Relaxed structures from a DFT study of an adatom of C on free-standing monolayer 2H-MoSe2

They can include metastable forms and reference structures, such as a clean host or a free molecule. Learned potentials proposed many of the starting structures, and made any amorphous part.

A slab (CMo36Se72, charge +2), relaxed in rev-vdW-DF2:
109
Lattice="19.8217 0 0 -9.9108 17.1661 0 0 0 19" pbc="T T F"
Se 0.005 1.91 7.711
Se 3.307 1.909 7.708
Se 6.608 1.908 7.706
Se 9.908 1.909 7.709
Se 13.211 1.91 7.711
Se 16.519 1.922 7.677
Se -1.648 4.746 7.726
Se 14.863 4.745 7.727
Se 1.655 4.771 7.708
Se 4.957 4.77 7.701
Se 8.258 4.769 7.701
Se 11.56 4.77 7.709
Se -3.303 7.613 7.723
Se 0.001 7.623 7.716
Se 3.304 7.63 7.706
Se 6.608 7.628 7.701
Se 9.911 7.629 7.706
Se 13.214 7.623 7.716
Se -4.958 10.489 7.718
Se -1.648 10.489 7.719
Se 1.658 10.493 7.716
Se 4.956 10.487 7.709
Se 8.26 10.487 7.708
Se 11.557 10.493 7.716
Se 6.608 13.347 7.711
Se -6.621 13.36 7.723
Se -3.303 13.355 7.718
Se 0.015 13.36 7.723
Se 3.326 13.36 7.726
Se 9.889 13.36 7.726
Se -8.277 16.227 7.726
Se -4.96 16.217 7.716
Se -1.646 16.217 7.716
Se 1.671 16.227 7.726
Se 4.944 16.206 7.677
Se 8.272 16.206 7.676
Mo 16.519 0 9.266
Mo 3.298 0.011 9.391
Mo 6.608 0.006 9.386
Mo 9.917 0.01 9.391
Mo 13.244 0.034 9.399
Mo 19.793 0.034 9.399
Mo 14.852 2.819 9.399
Mo 18.185 2.819 9.399
Mo 1.659 2.865 9.387
Mo 4.958 2.866 9.38
Mo 8.257 2.866 9.38
Mo 11.557 2.865 9.388
Mo 0.007 5.712 9.391
Mo 3.309 5.722 9.38
Mo 6.608 5.722 9.377
Mo 9.906 5.722 9.38
Mo 13.209 5.712 9.391
Mo 16.518 5.695 9.396
Mo -1.649 8.575 9.391
Mo 1.657 8.581 9.387
Mo 4.959 8.579 9.38
Mo 8.257 8.579 9.38
Mo 11.558 8.58 9.386
Mo 14.864 8.575 9.39
Mo -3.303 11.444 9.39
Mo 0.009 11.446 9.391
Mo 3.316 11.444 9.392
Mo 6.608 11.437 9.387
Mo 9.899 11.444 9.391
Mo 13.207 11.446 9.39
Mo -4.961 14.311 9.39
Mo -1.646 14.312 9.39
Mo 1.676 14.319 9.396
Mo 4.999 14.314 9.399
Mo 8.216 14.314 9.399
Mo 11.54 14.319 9.395
Se 0.034 1.926 11.083
Se 3.316 1.917 11.062
Se 6.608 1.914 11.058
Se 9.899 1.917 11.062
Se 13.182 1.927 11.084
Se -1.644 4.754 11.066
Se 1.667 4.774 11.062
Se 4.961 4.771 11.055
Se 8.254 4.771 11.055
Se 11.548 4.774 11.062
Se 14.859 4.754 11.066
Se -3.303 7.619 11.063
Se 0.005 7.626 11.062
Se 3.309 7.627 11.058
Se 6.608 7.624 11.055
Se 9.906 7.626 11.058
Se 13.21 7.626 11.062
Se -4.958 10.489 11.062
Se -1.649 10.489 11.062
Se 1.658 10.488 11.062
Se 4.959 10.475 11.062
Se 8.257 10.475 11.062
Se 11.557 10.488 11.062
Se 6.608 13.314 11.083
Se -6.616 13.357 11.062
Se -3.303 13.355 11.062
Se 0.01 13.357 11.063
Se 3.32 13.353 11.066
Se 9.895 13.353 11.065
Se -8.267 16.226 11.065
Se -4.956 16.219 11.062
Se -1.651 16.219 11.062
Se 1.661 16.226 11.066
Se 16.519 1.966 11.218
Se 4.907 16.184 11.217
Se 8.311 16.183 11.218
C 16.52 0.001 11.324

A slab (CMo36Se72, charge +1, net moment 1 μB), relaxed in rev-vdW-DF2:
109
Lattice="19.8217 0 0 -9.9108 17.1661 0 0 0 19" pbc="T T F"
Se -0.004 1.97 7.638
Se -8.218 16.189 7.647
Se 8.204 16.186 7.637
Se 3.309 1.897 7.74
Se 6.609 1.903 7.741
Se 9.906 1.906 7.741
Se 13.202 1.911 7.734
Se 16.499 1.921 7.715
Se -1.661 4.763 7.735
Se 1.659 4.76 7.736
Se 4.957 4.766 7.74
Se 8.258 4.768 7.738
Se 11.558 4.772 7.737
Se 14.859 4.779 7.734
Se -3.305 7.63 7.747
Se 0 7.621 7.748
Se 3.305 7.627 7.744
Se 6.607 7.63 7.74
Se 9.912 7.631 7.738
Se 13.214 7.635 7.742
Se 1.653 10.49 7.747
Se 4.959 10.491 7.743
Se 8.263 10.491 7.739
Se 11.569 10.492 7.74
Se 6.619 13.35 7.734
Se 3.311 13.357 7.747
Se 9.925 13.352 7.737
Se 1.651 16.215 7.745
Se 4.956 16.225 7.733
Se -4.958 10.496 7.751
Se -1.654 10.491 7.751
Se -6.62 13.362 7.759
Se -3.312 13.357 7.756
Se -0.001 13.354 7.75
Se -4.97 16.22 7.759
Se -1.658 16.213 7.751
Mo 0.001 0.001 9.138
Mo 6.602 0.005 9.425
Mo 9.91 0.003 9.42
Mo 13.22 0.008 9.413
Mo 16.536 0.035 9.385
Mo 1.66 2.835 9.397
Mo 18.151 2.829 9.388
Mo 4.96 2.857 9.414
Mo 8.257 2.862 9.415
Mo 11.557 2.865 9.412
Mo 14.855 2.869 9.404
Mo 0 5.699 9.411
Mo 3.305 5.715 9.415
Mo 6.609 5.722 9.413
Mo 9.909 5.724 9.411
Mo 13.209 5.726 9.412
Mo 16.515 5.715 9.415
Mo -1.653 8.577 9.42
Mo 1.654 8.578 9.418
Mo 4.959 8.582 9.416
Mo 8.261 8.583 9.412
Mo 11.561 8.585 9.415
Mo 14.864 8.584 9.42
Mo -3.307 11.447 9.425
Mo 0.002 11.444 9.421
Mo 3.31 11.446 9.417
Mo 6.615 11.448 9.413
Mo 9.918 11.443 9.412
Mo 13.208 11.447 9.424
Mo -8.278 14.348 9.425
Mo -4.968 14.313 9.428
Mo -1.655 14.308 9.425
Mo 1.657 14.31 9.419
Mo 4.977 14.318 9.408
Mo 8.288 14.31 9.395
Mo -6.653 17.161 9.426
Se 3.311 1.916 11.089
Se 6.61 1.913 11.095
Se 9.91 1.912 11.089
Se 13.208 1.915 11.084
Se 16.496 1.921 11.076
Se -1.651 4.738 11.078
Se 1.652 4.747 11.08
Se 4.96 4.767 11.087
Se 8.26 4.771 11.087
Se 11.558 4.772 11.086
Se 14.857 4.771 11.085
Se -3.304 7.622 11.091
Se 0.001 7.613 11.086
Se 3.306 7.625 11.089
Se 6.61 7.629 11.087
Se 9.91 7.629 11.087
Se 13.21 7.629 11.09
Se -4.958 10.491 11.096
Se -1.65 10.487 11.094
Se 1.657 10.489 11.091
Se 4.962 10.493 11.088
Se 8.263 10.489 11.085
Se 11.559 10.486 11.094
Se 9.908 13.341 11.087
Se -6.623 13.361 11.095
Se -3.309 13.355 11.098
Se 0.005 13.354 11.093
Se 3.32 13.361 11.084
Se 6.627 13.363 11.077
Se -4.97 16.222 11.095
Se -1.652 16.216 11.096
Se 1.659 16.218 11.089
Se 4.982 16.228 11.075
Se 0.006 1.921 11.196
Se 8.252 16.202 11.188
C -9.82 17.117 11.188
Se -8.159 16.155 11.363

A slab (CMo36Se72, net moment 2 μB), relaxed in rev-vdW-DF2:
109
Lattice="19.8217 0 0 -9.9108 17.1661 0 0 0 19" pbc="T T F"
Se 0.001 2.015 7.671
Se -8.167 16.159 7.672
Se 8.165 16.158 7.672
Se 3.313 1.913 7.811
Se 6.612 1.905 7.827
Se 9.911 1.904 7.835
Se 13.21 1.905 7.827
Se 16.509 1.913 7.811
Se -1.658 4.774 7.819
Se 1.659 4.775 7.819
Se 4.956 4.774 7.827
Se 8.259 4.769 7.832
Se 11.563 4.769 7.832
Se 14.866 4.774 7.827
Se -3.303 7.631 7.838
Se 0 7.629 7.837
Se 3.303 7.631 7.838
Se 6.605 7.631 7.834
Se 9.911 7.63 7.832
Se 13.217 7.631 7.835
Se -4.954 10.491 7.838
Se -1.652 10.491 7.841
Se 1.651 10.491 7.841
Se 4.954 10.49 7.838
Se 8.254 10.488 7.827
Se 11.567 10.488 7.827
Se -6.606 13.343 7.819
Se 6.605 13.343 7.819
Se 9.911 13.341 7.811
Se -3.304 13.352 7.838
Se 0 13.351 7.841
Se 3.304 13.352 7.838
Se -4.947 16.216 7.819
Se -1.651 16.211 7.838
Se 1.651 16.211 7.838
Se 4.947 16.216 7.819
Mo -0.001 0.001 9.066
Mo 3.283 -0.001 9.468
Mo 6.603 0.001 9.504
Mo 9.911 0 9.511
Mo 13.218 0 9.505
Mo 16.539 -0.001 9.468
Mo -1.639 2.844 9.468
Mo 1.641 2.844 9.468
Mo 4.96 2.864 9.492
Mo 8.259 2.861 9.504
Mo 11.563 2.861 9.505
Mo 14.863 2.864 9.492
Mo -3.302 5.719 9.504
Mo 0 5.709 9.496
Mo 3.302 5.718 9.504
Mo 6.607 5.722 9.504
Mo 9.911 5.722 9.504
Mo 13.215 5.722 9.505
Mo -4.955 8.583 9.511
Mo -1.652 8.581 9.511
Mo 1.652 8.581 9.511
Mo 4.956 8.583 9.511
Mo 8.259 8.584 9.505
Mo 11.563 8.584 9.505
Mo -6.61 11.448 9.504
Mo -3.305 11.446 9.512
Mo 0 11.444 9.514
Mo 3.305 11.445 9.512
Mo 6.61 11.448 9.505
Mo 9.911 11.44 9.493
Mo -8.268 14.324 9.468
Mo -4.967 14.312 9.496
Mo -1.654 14.306 9.512
Mo 1.654 14.306 9.512
Mo 4.967 14.312 9.497
Mo 8.268 14.323 9.468
C 0 0.001 11.132
Se 3.3 1.906 11.146
Se 16.522 1.905 11.145
Se 9.911 13.356 11.146
Se 6.602 1.91 11.174
Se 9.911 1.91 11.18
Se 13.22 1.91 11.174
Se -1.645 4.739 11.163
Se 1.646 4.74 11.164
Se 4.955 4.763 11.174
Se 8.259 4.768 11.177
Se 11.563 4.769 11.177
Se 14.867 4.763 11.174
Se -3.302 7.624 11.182
Se 0 7.615 11.178
Se 3.302 7.624 11.182
Se 6.609 7.629 11.18
Se 9.911 7.63 11.177
Se 13.213 7.629 11.179
Se -4.96 10.495 11.182
Se -1.653 10.49 11.185
Se 1.653 10.49 11.185
Se 4.96 10.495 11.182
Se 8.263 10.494 11.175
Se 11.559 10.494 11.174
Se -6.629 13.372 11.164
Se -3.317 13.359 11.178
Se 0 13.353 11.185
Se 3.316 13.359 11.178
Se 6.629 13.371 11.164
Se -4.984 16.222 11.164
Se -1.658 16.215 11.182
Se 1.657 16.215 11.182
Se 4.983 16.222 11.164
Se 0.001 1.941 11.329
Se -8.231 16.197 11.329
Se 8.23 16.196 11.329

A slab (CMo36Se72, charge -2), relaxed in rev-vdW-DF2:
109
Lattice="19.8217 0 0 -9.9108 17.1661 0 0 0 19" pbc="T T F"
Se 6.516 13.299 7.659
Se 10.005 13.297 7.657
Se 8.258 16.321 7.657
Se 0.001 1.919 7.808
Se 3.291 1.906 7.831
Se 6.602 1.905 7.839
Se 9.916 1.904 7.839
Se 13.228 1.906 7.832
Se 16.516 1.919 7.809
Se -1.652 4.771 7.838
Se 1.649 4.773 7.838
Se 4.95 4.772 7.841
Se 8.259 4.775 7.839
Se 11.569 4.772 7.841
Se 14.869 4.773 7.839
Se -3.302 7.63 7.842
Se -0.002 7.63 7.842
Se 3.298 7.63 7.838
Se 6.602 7.642 7.832
Se 9.916 7.642 7.832
Se 13.22 7.63 7.839
Se -4.954 10.489 7.837
Se -1.652 10.488 7.842
Se 1.65 10.489 7.838
Se 4.946 10.484 7.809
Se 8.259 10.499 7.815
Se 11.571 10.483 7.809
Se -6.596 13.347 7.808
Se -3.301 13.347 7.838
Se -0.003 13.347 7.838
Se 3.293 13.347 7.809
Se -8.266 16.208 7.814
Se -4.963 16.202 7.831
Se -1.651 16.206 7.841
Se 1.66 16.202 7.832
Se 4.962 16.208 7.815
Mo 8.262 14.306 9.032
Mo 16.572 0.003 9.464
Mo 19.767 0.003 9.463
Mo 1.64 2.864 9.505
Mo 4.947 2.859 9.507
Mo 8.259 2.861 9.507
Mo 11.572 2.859 9.507
Mo 14.879 2.864 9.506
Mo 18.17 2.855 9.495
Mo -3.303 5.723 9.513
Mo -0.001 5.723 9.512
Mo 3.298 5.725 9.513
Mo 6.604 5.731 9.507
Mo 9.914 5.731 9.507
Mo 13.22 5.725 9.514
Mo -4.954 8.583 9.513
Mo -1.652 8.583 9.514
Mo 1.65 8.583 9.513
Mo 4.947 8.592 9.506
Mo 8.258 8.591 9.493
Mo 11.571 8.593 9.506
Mo -3.303 11.442 9.512
Mo -0.001 11.442 9.513
Mo 3.308 11.447 9.495
Mo 13.209 11.447 9.495
Mo 6.579 11.49 9.465
Mo 9.94 11.49 9.464
Mo -4.959 14.293 9.505
Mo -1.652 14.299 9.513
Mo 1.656 14.293 9.506
Mo 4.98 14.257 9.465
Mo 11.539 14.256 9.464
Mo -6.614 17.162 9.492
Mo -3.309 17.159 9.507
Mo 0.006 17.159 9.507
Mo 3.31 17.162 9.493
Se 8.259 10.522 11.134
C 8.259 14.305 11.137
Se -8.286 16.197 11.131
Se 4.982 16.197 11.134
Se -0.016 1.881 11.171
Se 3.289 1.895 11.173
Se 6.601 1.904 11.175
Se 9.917 1.904 11.176
Se 13.23 1.895 11.174
Se 16.534 1.881 11.172
Se -1.652 4.753 11.178
Se 1.647 4.765 11.186
Se 4.953 4.769 11.178
Se 8.259 4.775 11.176
Se 11.565 4.77 11.179
Se 14.871 4.765 11.187
Se -3.304 7.629 11.186
Se 0 7.629 11.186
Se 3.304 7.635 11.186
Se 6.61 7.649 11.174
Se 9.907 7.649 11.173
Se 13.214 7.636 11.186
Se -4.969 10.498 11.178
Se -1.652 10.49 11.186
Se 1.664 10.498 11.178
Se 4.97 10.517 11.172
Se 11.548 10.518 11.172
Se -3.309 13.349 11.186
Se 0.005 13.349 11.186
Se 3.334 13.35 11.172
Se -6.637 13.35 11.172
Se -4.974 16.206 11.173
Se -1.652 16.21 11.178
Se 1.67 16.205 11.174
Se 6.585 13.34 11.342
Se 9.934 13.339 11.343
Se 8.26 16.239 11.343
